Relaxed structures from a DFT study of the Σ17 (223)[1-10] symmetric tilt grain boundary in diamond-cubic C

They can include metastable forms and reference structures, such as a clean host or a free molecule. Learned potentials proposed many of the starting structures, and made any amorphous part.

One form of the boundary (C200), relaxed in r2SCAN:
200
Lattice="5.0347 0 0 0 10.3792 0 0 0 22.1158" pbc="T T T"
C 0.627 1.218 0.085
C 3.149 1.216 0.095
C 1.885 7.911 0.268
C 4.409 7.909 0.265
C 1.882 9.443 0.54
C 4.411 9.437 0.543
C 0.629 5.776 0.716
C 3.147 5.78 0.717
C 0.628 7.289 0.888
C 3.148 7.292 0.886
C 1.888 3.673 1.118
C 4.405 3.678 1.119
C 1.888 5.184 1.392
C 4.405 5.194 1.395
C 0.626 1.518 1.595
C 3.15 1.52 1.599
C 0.626 3.08 1.76
C 3.15 3.081 1.761
C 1.883 9.734 2.065
C 4.41 9.722 2.073
C 1.887 0.902 2.246
C 4.406 0.878 2.261
C 0.63 7.583 2.347
C 3.146 7.584 2.345
C 0.641 9.069 2.666
C 3.135 9.07 2.66
C 1.888 5.53 2.995
C 4.405 5.555 3.012
C 1.888 7.033 3.049
C 4.405 7.076 3.071
C 0.622 3.43 3.253
C 3.154 3.43 3.253
C 4.406 1.24 3.739
C 1.887 1.338 3.691
C 0.623 4.941 3.655
C 3.153 4.941 3.656
C 1.888 2.832 3.806
C 4.405 2.785 3.82
C 0.677 8.803 4.178
C 3.099 8.804 4.176
C 1.888 7.847 4.371
C 4.405 7.97 4.416
C 0.666 0.939 4.549
C 3.109 0.939 4.549
C 1.046 9.944 5.068
C 2.73 9.944 5.068
C 1.888 2.907 5.272
C 4.405 2.878 5.28
C 0.623 5.05 5.366
C 3.153 5.05 5.366
C 0.642 2.088 5.628
C 3.134 2.088 5.628
C 1.888 7.294 5.84
C 4.405 7.362 5.842
C 1.888 4.288 5.855
C 4.405 4.268 5.852
C 0.622 6.468 6.148
C 3.154 6.468 6.148
C 0.704 9.516 6.483
C 3.072 9.516 6.483
C 1.888 8.562 6.791
C 4.405 8.717 6.756
C 0.669 1.767 7.093
C 3.107 1.767 7.093
C 1.042 0.307 7.399
C 2.734 0.307 7.399
C 1.888 4.004 7.428
C 4.405 3.966 7.416
C 4.405 2.375 7.702
C 1.888 2.478 7.714
C 0.622 6.135 7.773
C 3.154 6.134 7.774
C 0.623 4.605 8.053
C 3.153 4.604 8.053
C 1.888 8.237 8.308
C 4.405 8.299 8.29
C 4.405 6.753 8.441
C 1.888 6.722 8.457
C 0.678 -0.001 8.832
C 3.098 0 8.833
C 0.637 8.857 8.987
C 3.138 8.858 8.988
C 4.405 2.138 9.194
C 1.888 2.163 9.216
C 4.406 0.613 9.411
C 1.887 0.626 9.523
C 0.625 4.301 9.59
C 3.151 4.3 9.591
C 0.626 2.768 9.826
C 3.15 2.767 9.828
C 1.888 6.416 9.994
C 4.405 6.431 9.988
C 1.888 4.908 10.241
C 4.405 4.916 10.237
C 0.63 8.546 10.489
C 3.146 8.548 10.491
C 0.63 7.018 10.658
C 3.146 7.021 10.659
C 4.406 0.314 10.94
C 1.887 0.326 10.987
C 4.408 9.161 11.143
C 1.886 9.163 11.153
C 0.626 2.47 11.323
C 3.15 2.468 11.326
C 0.624 0.942 11.601
C 3.152 0.936 11.598
C 1.888 4.599 11.774
C 4.405 4.603 11.774
C 1.887 3.087 11.944
C 4.407 3.09 11.946
C 0.629 6.701 12.176
C 3.147 6.706 12.176
C 0.63 5.185 12.453
C 3.147 5.196 12.45
C 1.885 8.859 12.657
C 4.409 8.861 12.653
C 1.884 7.298 12.819
C 4.409 7.299 12.818
C 3.151 0.645 13.123
C 0.625 0.657 13.131
C 0.628 9.502 13.319
C 3.148 9.477 13.304
C 1.889 2.795 13.403
C 4.404 2.796 13.405
C 1.9 1.309 13.718
C 4.394 1.31 13.724
C 0.63 3.304 14.129
C 3.147 3.346 14.107
C 0.63 4.825 14.07
C 3.147 4.85 14.053
C 1.881 6.949 14.311
C 4.413 6.949 14.31
C 1.882 5.438 14.714
C 4.412 5.438 14.713
C 3.147 9.041 14.749
C 0.629 9.14 14.797
C 3.147 7.548 14.864
C 0.629 7.595 14.878
C 1.935 1.575 15.233
C 4.358 1.576 15.236
C 3.146 2.532 15.429
C 0.63 2.409 15.474
C 1.925 9.44 15.607
C 4.368 9.44 15.607
C 2.304 0.435 16.125
C 3.989 0.435 16.126
C 0.629 7.501 16.338
C 3.147 7.472 16.33
C 1.882 5.329 16.424
C 4.412 5.329 16.424
C 1.901 8.291 16.686
C 4.393 8.291 16.686
C 0.63 3.017 16.9
C 3.146 3.085 16.898
C 0.629 6.112 16.91
C 3.147 6.091 16.913
C 1.88 3.911 17.206
C 4.413 3.911 17.205
C 1.962 0.864 17.54
C 4.331 0.864 17.541
C 0.629 1.662 17.814
C 3.146 1.817 17.849
C 1.927 8.612 18.15
C 4.366 8.612 18.151
C 0.629 6.413 18.474
C 3.147 6.375 18.486
C 2.301 10.072 18.457
C 3.992 10.072 18.457
C 1.881 4.245 18.831
C 4.413 4.245 18.831
C 3.147 7.901 18.772
C 0.629 8.005 18.76
C 1.881 5.775 19.111
C 4.412 5.774 19.111
C 0.629 2.08 19.348
C 3.147 2.142 19.366
C 0.63 3.626 19.499
C 3.147 3.657 19.515
C 1.937 0 19.89
C 4.357 0.001 19.89
C 1.896 1.522 20.046
C 4.397 1.523 20.045
C 0.629 8.241 20.252
C 3.147 8.216 20.274
C 0.629 9.766 20.469
C 1.884 6.079 20.649
C 4.409 6.078 20.648
C 3.147 9.753 20.581
C 1.884 7.612 20.885
C 4.409 7.611 20.884
C 0.63 3.949 21.046
C 3.147 3.964 21.052
C 0.629 5.463 21.295
C 3.147 5.471 21.299
C 1.889 1.831 21.549
C 4.404 1.833 21.547
C 1.889 3.358 21.716
C 4.405 3.361 21.716
C 0.629 10.065 21.998
C 3.148 10.053 22.045

One form of the boundary (C192), relaxed in r2SCAN:
192
Lattice="5.0347 0 0 0 10.3792 0 0 0 21.148" pbc="T T T"
C 1.888 2.275 0.183
C 4.406 2.262 0.243
C 1.887 3.815 0.356
C 4.406 3.814 0.368
C 0.634 0.129 0.55
C 3.142 0.131 0.547
C 0.637 1.65 0.837
C 3.139 1.652 0.836
C 1.893 8.388 0.914
C 4.4 8.393 0.914
C 1.892 9.91 1.184
C 4.402 9.913 1.182
C 0.629 6.259 1.385
C 3.147 6.258 1.397
C 0.629 7.789 1.547
C 3.147 7.78 1.592
C 1.887 4.111 1.84
C 4.406 4.113 1.845
C 1.886 5.638 2.054
C 4.407 5.639 2.056
C 0.636 1.962 2.342
C 3.141 1.967 2.34
C 0.631 3.485 2.476
C 3.145 3.492 2.474
C 1.892 10.232 2.71
C 4.401 10.234 2.708
C 1.892 1.375 3.012
C 4.401 1.375 3.004
C 0.629 8.09 3.03
C 3.147 8.084 3.142
C 0.629 9.652 3.325
C 3.147 9.624 3.353
C 1.88 5.928 3.593
C 4.413 5.928 3.594
C 1.848 7.462 3.735
C 4.445 7.462 3.736
C 0.63 3.774 3.932
C 3.146 3.79 3.93
C 0.629 5.263 4.215
C 3.147 5.286 4.213
C 1.896 1.729 4.608
C 4.398 1.729 4.605
C 1.899 3.253 4.655
C 4.394 3.253 4.653
C 0.629 10.039 4.842
C 3.147 9.923 4.858
C 1.477 7.864 5.134
C 4.817 7.864 5.134
C 0.629 1.15 5.246
C 3.147 1.099 5.263
C 1.84 9.343 5.42
C 4.453 9.343 5.42
C 0.629 4.976 5.749
C 3.147 5.046 5.746
C 1.895 4.126 5.985
C 4.398 4.126 5.985
C 1.815 7.055 6.366
C 4.478 7.055 6.366
C 0.629 6.126 6.635
C 3.147 6.286 6.607
C 1.842 9.492 6.92
C 4.451 9.492 6.92
C 0.629 1.319 7.004
C 3.147 1.26 6.993
C 1.466 8.112 7.347
C 4.827 8.112 7.347
C 1.897 3.562 7.486
C 4.397 3.562 7.487
C 3.147 10.123 7.457
C 0.629 10.244 7.46
C 1.895 1.978 7.619
C 4.398 1.978 7.621
C 0.629 5.679 8.123
C 3.147 5.742 8.107
C 0.63 4.134 8.214
C 3.146 4.165 8.201
C 1.841 7.785 8.717
C 4.452 7.785 8.716
C 1.88 6.267 8.818
C 4.413 6.268 8.817
C 3.147 9.92 8.974
C 0.629 9.951 9.002
C 1.892 1.691 9.262
C 4.401 1.691 9.268
C 3.147 8.405 9.253
C 0.629 8.419 9.381
C 1.893 0.176 9.592
C 4.401 0.177 9.594
C 3.146 3.831 9.748
C 0.63 3.817 9.753
C 0.634 2.295 9.93
C 3.142 2.304 9.926
C 1.887 5.947 10.288
C 4.406 5.947 10.286
C 1.887 4.423 10.441
C 4.406 4.425 10.437
C 0.629 8.117 10.817
C 3.147 8.105 10.757
C 0.629 6.565 10.942
C 3.147 6.564 10.93
C 1.892 10.248 11.12
C 4.401 10.25 11.124
C 1.895 8.727 11.41
C 4.398 8.729 11.411
C 0.635 1.986 11.488
C 3.141 1.991 11.488
C 0.633 0.466 11.756
C 3.143 0.47 11.758
C 1.888 4.121 11.971
C 4.405 4.12 11.959
C 4.406 2.59 12.121
C 1.888 2.599 12.166
C 0.628 6.266 12.419
C 3.148 6.268 12.414
C 0.627 4.741 12.63
C 3.149 4.742 12.628
C 1.894 8.412 12.914
C 4.399 8.418 12.916
C 1.889 6.887 13.048
C 4.404 6.894 13.05
C 0.633 0.145 13.282
C 3.143 0.147 13.284
C 4.406 2.289 13.603
C 0.634 9.004 13.578
C 3.142 9.004 13.586
C 1.888 2.295 13.716
C 4.406 0.728 13.899
C 1.888 0.755 13.927
C 0.622 4.451 14.168
C 3.154 4.452 14.167
C 0.59 2.917 14.31
C 3.186 2.917 14.309
C 1.889 6.589 14.504
C 4.405 6.606 14.506
C 1.888 5.093 14.787
C 4.405 5.117 14.789
C 0.64 7.126 15.227
C 3.136 7.126 15.229
C 0.637 8.65 15.179
C 3.139 8.651 15.182
C 4.406 0.34 15.416
C 1.888 0.456 15.432
C 0.218 2.515 15.708
C 3.558 2.515 15.708
C 4.406 9.229 15.82
C 1.888 9.28 15.837
C 0.581 1.037 15.994
C 3.195 1.036 15.994
C 1.888 5.334 16.32
C 4.405 5.403 16.323
C 0.637 6.253 16.559
C 3.139 6.253 16.559
C 0.556 3.325 16.94
C 3.22 3.325 16.94
C 1.888 4.093 17.181
C 4.405 4.253 17.209
C 0.583 0.887 17.494
C 3.193 0.887 17.494
C 1.888 9.119 17.567
C 4.406 9.06 17.578
C 0.208 2.267 17.92
C 3.568 2.268 17.921
C 4.406 0.135 18.034
C 1.888 0.256 18.031
C 0.638 6.817 18.061
C 3.138 6.817 18.06
C 0.637 8.401 18.194
C 3.139 8.402 18.193
C 1.888 4.637 18.681
C 4.405 4.7 18.697
C 1.888 6.214 18.775
C 4.405 6.245 18.788
C 0.583 2.594 19.29
C 3.193 2.595 19.291
C 0.621 4.111 19.391
C 3.155 4.112 19.392
C 1.888 0.459 19.548
C 4.406 0.428 19.576
C 1.888 1.975 19.827
C 0.634 8.689 19.842
C 3.142 8.689 19.836
C 4.406 1.96 19.955
C 0.634 10.202 20.168
C 3.142 10.203 20.166
C 1.889 6.548 20.322
C 4.404 6.563 20.327
C 1.892 8.075 20.5
C 4.401 8.084 20.503
C 0.628 4.432 20.86
C 3.148 4.433 20.862
C 0.629 5.954 21.011
C 3.147 5.956 21.015

One form of the boundary (C192), relaxed in r2SCAN:
192
Lattice="5.0347 0 0 0 10.3792 0 0 0 21.1334" pbc="T T T"
C 0.628 9.611 0.079
C 3.148 9.613 0.084
C 0.624 0.756 0.234
C 3.152 0.757 0.236
C 1.884 7.489 0.59
C 4.409 7.487 0.593
C 1.887 9.011 0.767
C 4.406 9.011 0.771
C 0.632 5.365 0.93
C 3.144 5.365 0.927
C 4.405 3.226 1.149
C 1.888 3.215 1.274
C 0.633 6.879 1.258
C 3.143 6.878 1.252
C 1.888 4.733 1.543
C 4.405 4.757 1.525
C 0.617 1.076 1.704
C 3.159 1.077 1.705
C 0.583 2.595 1.814
C 3.193 2.596 1.815
C 1.888 9.339 2.304
C 4.406 9.332 2.318
C 1.888 0.521 2.382
C 4.405 0.508 2.424
C 0.635 7.166 2.9
C 3.141 7.166 2.899
C 0.635 8.748 3.033
C 3.141 8.748 3.031
C 1.888 4.937 3.052
C 4.405 5.05 3.071
C 0.209 2.92 3.193
C 3.567 2.921 3.194
C 1.888 6.458 3.524
C 4.405 6.502 3.519
C 0.596 4.304 3.601
C 3.18 4.304 3.602
C 1.888 1.028 3.822
C 4.405 0.985 3.976
C 0.629 1.863 4.154
C 3.147 1.863 4.154
C 0.633 9.311 4.533
C 3.143 9.311 4.532
C 1.888 10.214 4.752
C 4.405 10.173 4.789
C 0.673 4.156 5.096
C 3.103 4.156 5.097
C 1.888 6.332 5.267
C 4.406 6.301 5.259
C 1.04 2.679 5.367
C 2.736 2.678 5.367
C 4.406 4.736 5.668
C 1.888 4.849 5.667
C 0.625 6.919 5.914
C 3.151 6.919 5.911
C 0.628 8.441 5.866
C 3.148 8.441 5.864
C 1.888 0.085 6.294
C 4.405 0.081 6.31
C 1.889 8.971 6.582
C 4.404 8.971 6.593
C 0.669 2.277 6.773
C 3.107 2.276 6.774
C 0.636 0.741 6.918
C 3.14 0.74 6.919
C 4.406 4.439 7.167
C 1.888 4.462 7.188
C 4.405 2.898 7.37
C 1.888 2.902 7.481
C 0.626 6.566 7.514
C 3.149 6.566 7.506
C 0.627 5.045 7.808
C 3.149 5.045 7.806
C 1.89 8.68 8.04
C 4.404 8.678 8.045
C 1.894 7.154 8.176
C 4.399 7.155 8.179
C 3.145 0.45 8.461
C 0.631 0.451 8.457
C 0.63 9.304 8.669
C 3.146 9.302 8.677
C 4.406 2.592 8.921
C 1.888 2.601 8.965
C 1.887 1.071 9.128
C 4.406 1.071 9.116
C 0.626 4.724 9.334
C 3.15 4.722 9.331
C 0.624 3.203 9.6
C 3.152 3.202 9.598
C 1.895 6.842 9.681
C 4.398 6.842 9.683
C 1.891 5.32 9.966
C 4.402 5.321 9.969
C 0.63 9.005 10.145
C 3.146 9.006 10.163
C 0.63 7.454 10.277
C 3.146 7.466 10.336
C 4.407 0.768 10.646
C 1.886 0.766 10.65
C 1.882 9.622 10.803
C 4.411 9.623 10.8
C 0.625 2.893 11.16
C 3.151 2.89 11.157
C 0.628 1.368 11.338
C 3.148 1.368 11.333
C 1.891 5.014 11.494
C 4.403 5.015 11.497
C 0.63 7.153 11.715
C 1.891 3.501 11.818
C 4.402 3.501 11.825
C 3.146 7.164 11.841
C 0.63 5.622 12.091
C 3.146 5.646 12.11
C 1.876 9.303 12.272
C 4.417 9.303 12.271
C 1.842 7.784 12.381
C 4.452 7.784 12.38
C 0.629 1.047 12.885
C 3.147 1.04 12.871
C 3.147 9.858 12.949
C 0.629 9.871 12.99
C 1.894 3.213 13.465
C 4.4 3.213 13.467
C 1.893 1.631 13.598
C 4.4 1.631 13.599
C 0.629 5.329 13.638
C 3.146 5.443 13.619
C 1.468 7.459 13.76
C 4.825 7.459 13.76
C 0.629 3.877 14.086
C 3.147 3.921 14.091
C 1.855 6.076 14.169
C 4.439 6.076 14.168
C 3.147 9.351 14.388
C 0.629 9.395 14.543
C 1.888 8.516 14.72
C 4.405 8.516 14.72
C 1.892 1.068 15.099
C 4.401 1.068 15.1
C 3.147 0.165 15.318
C 0.629 0.206 15.355
C 1.931 6.223 15.663
C 4.362 6.223 15.663
C 3.147 4.047 15.833
C 0.629 4.078 15.826
C 2.298 7.701 15.934
C 3.995 7.701 15.933
C 3.147 5.53 16.234
C 0.629 5.643 16.235
C 1.887 1.938 16.431
C 4.406 1.938 16.433
C 1.884 3.46 16.478
C 4.409 3.46 16.481
C 0.63 10.298 16.876
C 3.146 10.294 16.861
C 3.146 1.408 17.148
C 0.63 1.409 17.159
C 1.928 8.103 17.34
C 4.366 8.102 17.339
C 1.895 9.64 17.486
C 4.399 9.639 17.484
C 0.629 5.941 17.734
C 3.147 5.918 17.755
C 0.629 7.482 17.936
C 3.147 7.477 18.048
C 1.885 3.814 18.072
C 4.408 3.814 18.081
C 1.885 5.335 18.373
C 4.408 5.334 18.375
C 0.631 1.702 18.612
C 3.145 1.699 18.606
C 0.635 3.224 18.746
C 3.141 3.225 18.742
C 1.89 9.929 19.027
C 4.403 9.928 19.023
C 1.889 1.078 19.244
C 4.404 1.075 19.236
C 0.629 7.787 19.487
C 3.147 7.779 19.532
C 0.629 9.309 19.683
C 3.147 9.308 19.695
C 1.885 5.657 19.898
C 4.408 5.655 19.9
C 0.636 3.537 20.25
C 3.14 3.537 20.248
C 1.883 7.177 20.165
C 4.411 7.176 20.166
C 0.632 5.058 20.536
C 3.144 5.059 20.533
C 1.889 1.373 20.729
C 4.405 1.374 20.712
C 4.405 2.925 20.843
C 1.888 2.914 20.903

The cleaved cell (C200, net moment 10 μB), relaxed in r2SCAN:
200
Lattice="5.0347 0 0 0 10.3792 0 0 0 35.1158" pbc="T T F"
C 0.622 5.541 6.44
C 3.151 5.541 6.44
C 1.886 4.833 6.466
C 4.404 4.822 6.478
C 0.619 6.983 6.604
C 3.154 6.983 6.604
C 1.886 7.654 6.758
C 4.404 7.695 6.806
C 1.886 3.426 6.87
C 4.404 3.419 6.9
C 0.637 2.77 7.198
C 3.135 2.77 7.198
C 1.886 8.976 7.315
C 4.404 9.057 7.401
C 0.669 9.623 7.729
C 3.103 9.623 7.729
C 0.666 1.916 8.524
C 3.107 1.916 8.524
C 1.042 0.362 8.713
C 2.73 0.361 8.713
C 4.404 2.413 9.244
C 4.404 3.93 9.201
C 1.886 3.973 9.223
C 1.886 2.502 9.272
C 0.622 6.075 9.595
C 3.151 6.074 9.595
C 0.621 4.591 9.692
C 3.152 4.591 9.692
C 1.887 8.182 10.032
C 4.403 8.201 10.031
C 1.886 6.702 10.085
C 4.403 6.716 10.088
C 0.669 10.37 10.27
C 3.104 10.37 10.27
C 0.635 8.838 10.514
C 3.138 8.838 10.515
C 4.404 2.099 10.746
C 1.886 2.116 10.77
C 4.404 0.583 10.903
C 1.886 0.591 10.993
C 0.624 4.256 11.262
C 3.149 4.255 11.263
C 0.624 2.722 11.409
C 3.148 2.721 11.41
C 1.886 6.384 11.672
C 4.403 6.389 11.673
C 1.886 4.871 11.892
C 4.404 4.875 11.895
C 0.629 8.536 12.093
C 3.143 8.538 12.095
C 0.628 6.997 12.293
C 3.144 6.999 12.294
C 1.885 0.288 12.511
C 4.404 0.28 12.481
C 1.884 9.143 12.736
C 4.406 9.142 12.728
C 0.625 2.424 12.906
C 3.148 2.422 12.909
C 3.149 0.898 13.148
C 0.624 0.903 13.15
C 1.886 4.561 13.408
C 4.404 4.562 13.41
C 1.885 3.043 13.539
C 4.405 3.045 13.541
C 0.628 6.676 13.805
C 3.145 6.681 13.805
C 0.628 5.15 14.082
C 3.145 5.161 14.078
C 1.883 8.835 14.253
C 4.407 8.836 14.251
C 1.883 7.273 14.436
C 4.407 7.273 14.435
C 0.625 0.619 14.703
C 3.148 0.607 14.695
C 3.146 9.448 14.898
C 0.627 9.473 14.913
C 1.887 2.753 14.996
C 4.403 2.754 14.998
C 1.898 1.27 15.3
C 4.392 1.27 15.304
C 0.628 3.264 15.726
C 3.145 3.307 15.704
C 0.628 4.789 15.683
C 3.145 4.814 15.666
C 1.879 6.92 15.923
C 4.411 6.92 15.922
C 1.88 5.403 16.327
C 4.41 5.403 16.326
C 3.145 9.012 16.347
C 0.627 9.112 16.396
C 3.145 7.518 16.471
C 0.628 7.566 16.485
C 1.934 1.534 16.824
C 4.356 1.534 16.826
C 3.145 2.491 17.021
C 0.628 2.367 17.066
C 1.924 9.409 17.207
C 4.366 9.409 17.207
C 2.303 0.401 17.724
C 3.987 0.401 17.725
C 3.145 7.443 17.933
C 0.628 7.472 17.942
C 1.88 5.297 18.025
C 4.41 5.297 18.025
C 1.899 8.261 18.288
C 4.391 8.261 18.288
C 0.628 2.981 18.496
C 3.144 3.049 18.495
C 0.628 6.081 18.51
C 3.145 6.06 18.513
C 1.878 3.876 18.803
C 4.411 3.876 18.803
C 1.96 0.832 19.139
C 4.329 0.832 19.14
C 0.627 1.629 19.414
C 3.144 1.784 19.449
C 1.926 8.582 19.751
C 4.364 8.582 19.752
C 3.145 6.343 20.081
C 0.628 6.381 20.07
C 2.298 10.041 20.056
C 3.991 10.042 20.057
C 1.879 4.21 20.432
C 4.411 4.21 20.432
C 3.145 7.87 20.371
C 0.628 7.975 20.361
C 1.88 5.743 20.705
C 4.411 5.742 20.704
C 0.627 2.046 20.952
C 3.144 2.108 20.97
C 0.627 3.59 21.101
C 3.144 3.622 21.118
C 1.932 10.349 21.489
C 4.354 10.349 21.491
C 1.893 1.488 21.651
C 4.395 1.489 21.651
C 0.628 8.21 21.853
C 3.145 8.186 21.872
C 0.626 9.735 22.071
C 1.883 6.046 22.236
C 4.408 6.045 22.234
C 3.142 9.724 22.176
C 1.885 7.582 22.483
C 4.408 7.58 22.482
C 0.627 3.912 22.652
C 3.144 3.927 22.659
C 0.628 5.431 22.876
C 3.146 5.44 22.881
C 1.886 1.796 23.161
C 4.401 1.798 23.162
C 1.886 3.318 23.327
C 4.402 3.321 23.327
C 0.625 10.037 23.605
C 3.14 10.028 23.638
C 0.625 1.183 23.818
C 3.143 1.182 23.825
C 1.889 7.883 23.986
C 4.407 7.88 23.981
C 4.392 9.413 24.244
C 1.889 9.42 24.253
C 0.63 5.743 24.398
C 3.147 5.747 24.4
C 0.636 7.257 24.597
C 3.151 7.259 24.604
C 1.885 3.63 24.859
C 4.403 3.636 24.861
C 1.888 5.151 25.054
C 4.406 5.162 25.057
C 0.622 1.486 25.353
C 3.143 1.492 25.355
C 0.622 3.021 25.499
C 3.146 3.024 25.502
C 1.878 9.72 25.82
C 4.387 9.708 25.796
C 1.885 0.888 26.008
C 4.396 0.864 26.004
C 0.636 7.577 26.068
C 3.156 7.55 26.075
C 0.605 9.063 26.205
C 3.139 9.014 26.402
C 1.886 5.483 26.642
C 4.412 5.512 26.673
C 1.893 7.003 26.772
C 4.436 7.049 26.79
C 0.613 3.39 27.093
C 3.152 3.385 27.099
C 0.621 4.867 27.151
C 3.155 4.872 27.155
C 4.403 1.193 27.607
C 1.869 1.372 27.631
C 4.406 2.728 27.61
C 1.873 2.814 27.6
C 3.177 8.664 28.047
C 1.941 7.742 28.098
C 4.501 7.947 28.081
C 0.673 0.635 28.151
C 3.088 0.73 28.163
C 0.768 8.418 28.496
C 2.665 9.92 28.635
C 1.181 9.841 28.675
